Relaxed structures: P4/mmm PdHg(101) on I-42m Cu2CdGeSe4(001)

7 cells of PdHg(101) on 3 of Cu2CdGeSe4(001), with [1-1-1] along [100]; the film is strained by +0.7% and −4.1% in the plane and +2.0% along its normal. The learned potential PET-MAD placed the film on the substrate, for up to three pairs of terminations. DFT then relaxed up to 6 Å on each side of the interface, with the rest of the substrate held and the rest of the film rigid, and the same atoms of each slab alone.

The interface (12 Cd, 24 Cu, 12 Ge, 35 Hg, 35 Pd and 48 Se atoms), relaxed in r2SCAN+rVV10:
166
Lattice="5.754 0 0 0 17.2621 0 0 0 46.08" pbc="T T F"
Cu 2.879 0.012 6.963
Se 4.601 1.435 7.019
Se 1.166 4.33 7.016
Cu 2.879 5.766 6.963
Se 4.601 7.189 7.019
Se 1.166 10.084 7.016
Cu 2.879 11.52 6.963
Se 4.601 12.944 7.019
Se 1.166 15.838 7.016
Ge 5.753 -0.002 8.545
Cd 2.874 2.876 8.471
Ge 5.753 5.752 8.545
Cd 2.874 8.63 8.471
Ge 5.753 11.506 8.545
Cd 2.874 14.384 8.471
Se 1.338 1.329 10.033
Se 4.413 4.424 10.032
Se 1.338 7.083 10.033
Se 4.413 10.178 10.032
Se 1.338 12.837 10.033
Se 4.413 15.932 10.032
Cu 2.877 0 11.282
Cu 0 2.877 11.282
Cu 2.877 5.754 11.282
Cu 0 8.631 11.282
Cu 2.877 11.508 11.282
Cu 0 14.385 11.282
Se 4.204 1.55 12.545
Se 1.55 4.204 12.545
Se 4.204 7.304 12.545
Se 1.55 9.958 12.545
Se 4.204 13.058 12.545
Se 1.55 15.712 12.545
Cd 0 0 14.041
Ge 2.877 2.877 14.041
Cd 0 5.754 14.041
Ge 2.877 8.631 14.041
Cd 0 11.508 14.041
Ge 2.877 14.385 14.041
Se 1.55 1.55 15.537
Se 4.204 4.204 15.537
Se 1.55 7.304 15.537
Se 4.204 9.958 15.537
Se 1.55 13.058 15.537
Se 4.204 15.712 15.537
Cu 2.877 0 16.801
Cu 0 2.877 16.801
Cu 2.877 5.754 16.801
Cu 0 8.631 16.801
Cu 2.877 11.508 16.801
Cu 0 14.385 16.801
Se 4.427 1.327 18.064
Se 1.327 4.427 18.064
Se 4.427 7.081 18.064
Se 1.327 10.181 18.064
Se 4.427 12.835 18.064
Se 1.327 15.935 18.064
Ge 0 0 19.56
Cd 2.877 2.877 19.56
Ge 0 5.754 19.56
Cd 2.877 8.631 19.56
Ge 0 11.508 19.56
Cd 2.877 14.385 19.56
Se 1.327 1.327 21.056
Se 4.427 4.427 21.056
Se 1.327 7.081 21.056
Se 4.427 10.181 21.056
Se 1.327 12.835 21.056
Se 4.427 15.935 21.056
Cu 5.726 2.852 22.276
Cu 2.908 5.786 22.299
Cu 0.053 8.682 22.309
Cu 2.892 11.519 22.348
Cu 5.721 14.351 22.322
Cu 2.833 17.22 22.312
Se 4.211 1.502 23.513
Se 1.538 4.205 23.451
Se 4.237 7.34 23.521
Se 1.525 10.008 23.639
Se 1.505 15.695 23.586
Se 4.23 13.041 23.661
Ge 2.864 2.882 24.93
Cd 0.054 5.77 24.984
Cd 5.731 0.004 25.096
Ge 2.879 8.599 25.061
Ge 2.884 14.434 25.125
Cd 5.742 11.501 25.252
Se 4.069 4.34 26.37
Se 1.589 1.573 26.481
Se 1.738 7.077 26.56
Se 4.122 9.924 26.671
Se 1.7 12.996 26.712
Se 4.051 15.929 26.691
Cu 0.082 14.562 27.225
Cu 5.704 8.355 27.319
Cu 5.646 2.923 27.352
Hg 5.49 6.323 29.244
Hg 2.326 1.424 29.324
Hg 3.881 3.879 29.327
Hg 3.016 11.271 29.338
Pd 1.699 13.722 29.317
Hg 0.676 16.257 29.281
Pd 2.591 6.338 29.426
Hg 1.437 8.834 29.419
Pd 4.258 8.815 29.448
Hg 4.624 13.674 29.395
Pd 3.527 16.209 29.36
Pd 5.162 1.425 29.491
Pd 1.004 3.882 29.516
Pd 0.12 11.249 29.482
Hg 2.998 14.712 31.727
Hg 0.578 2.38 31.815
Pd 3.438 2.384 31.779
Hg 2.23 4.857 31.79
Pd 5.086 4.859 31.779
Pd 0.949 7.307 31.793
Hg 3.843 7.308 31.758
Pd 2.605 9.785 31.803
Hg 5.482 9.772 31.807
Pd 4.23 12.247 31.808
Hg 1.372 12.255 31.776
Pd 0.136 14.717 31.763
Pd 1.788 17.179 31.756
Hg 4.666 17.16 31.771
Pd 0.149 0.857 34.159
Hg 3.026 0.857 34.159
Pd 1.794 3.323 34.159
Hg 4.67 3.323 34.159
Hg 0.56 5.789 34.159
Pd 3.438 5.789 34.159
Hg 2.204 8.255 34.159
Pd 5.082 8.255 34.159
Pd 0.972 10.721 34.159
Hg 3.849 10.721 34.159
Pd 2.615 13.187 34.159
Hg 5.492 13.187 34.159
Hg 1.383 15.653 34.159
Pd 4.26 15.653 34.159
Hg 1.33 1.837 36.53
Hg 2.974 4.303 36.53
Hg 4.618 6.769 36.53
Hg 0.508 9.235 36.53
Hg 2.152 11.701 36.53
Hg 3.796 14.167 36.53
Hg 5.44 16.633 36.53
Pd 4.236 1.834 36.552
Pd 0.126 4.3 36.552
Pd 1.77 6.766 36.552
Pd 3.414 9.232 36.552
Pd 5.058 11.698 36.552
Pd 0.948 14.164 36.552
Pd 2.592 16.63 36.552
Pd 0.899 0.349 38.829
Pd 2.543 2.815 38.829
Pd 4.188 5.281 38.829
Pd 0.077 7.747 38.829
Pd 1.722 10.213 38.829
Pd 3.366 12.679 38.829
Pd 5.01 15.145 38.829
Hg 3.753 0.353 39.137
Hg 5.397 2.819 39.137
Hg 1.287 5.285 39.137
Hg 2.931 7.751 39.137
Hg 4.575 10.217 39.137
Hg 0.465 12.683 39.137
Hg 2.109 15.149 39.137

The strained slab of P4/mmm PdHg(101) alone (35 Hg and 35 Pd atoms), relaxed in r2SCAN+rVV10:
70
Lattice="5.754 0 0 0 17.2621 0 0 0 23.04" pbc="T T F"
Hg 2.134 1.478 6.558
Hg 3.779 3.944 6.559
Hg 5.424 6.41 6.562
Hg 1.313 8.876 6.558
Hg 2.957 11.342 6.56
Hg 4.601 13.808 6.559
Hg 0.49 16.274 6.561
Pd 4.993 1.48 6.874
Pd 0.885 3.946 6.874
Pd 2.529 6.412 6.875
Pd 4.172 8.878 6.874
Pd 0.063 11.344 6.874
Pd 1.707 13.81 6.875
Pd 3.349 16.276 6.875
Pd 3.335 2.439 9.123
Pd 4.978 4.905 9.123
Pd 0.87 7.371 9.124
Pd 2.514 9.838 9.123
Pd 4.158 12.303 9.123
Pd 0.048 14.769 9.124
Pd 1.692 17.236 9.124
Hg 0.48 2.434 9.152
Hg 2.124 4.9 9.152
Hg 3.769 7.367 9.153
Hg 5.413 9.832 9.152
Hg 1.303 12.299 9.152
Hg 2.947 14.764 9.153
Hg 4.591 17.23 9.152
Pd 0.016 0.956 11.519
Hg 2.893 0.956 11.519
Pd 1.66 3.422 11.519
Hg 4.537 3.422 11.519
Hg 0.427 5.888 11.519
Pd 3.304 5.888 11.519
Hg 2.071 8.354 11.519
Pd 4.948 8.354 11.519
Pd 0.838 10.82 11.519
Hg 3.715 10.82 11.519
Pd 2.482 13.286 11.519
Hg 5.359 13.286 11.519
Hg 1.249 15.752 11.519
Pd 4.126 15.752 11.519
Hg 1.197 1.936 13.889
Pd 4.103 1.933 13.911
Hg 2.841 4.402 13.889
Pd 5.747 4.399 13.911
Pd 1.637 6.865 13.911
Hg 4.485 6.868 13.889
Hg 0.375 9.334 13.889
Pd 3.281 9.331 13.911
Hg 2.019 11.8 13.889
Pd 4.925 11.797 13.911
Pd 0.815 14.263 13.911
Hg 3.663 14.266 13.889
Pd 2.459 16.729 13.911
Hg 5.307 16.732 13.889
Pd 0.766 0.448 16.189
Pd 2.41 2.914 16.189
Pd 4.054 5.38 16.189
Pd 5.698 7.846 16.189
Pd 1.588 10.312 16.189
Pd 3.232 12.778 16.189
Pd 4.876 15.244 16.189
Hg 3.619 0.452 16.497
Hg 5.263 2.918 16.497
Hg 1.153 5.384 16.497
Hg 2.797 7.85 16.497
Hg 4.441 10.316 16.497
Hg 0.331 12.782 16.497
Hg 1.975 15.248 16.497
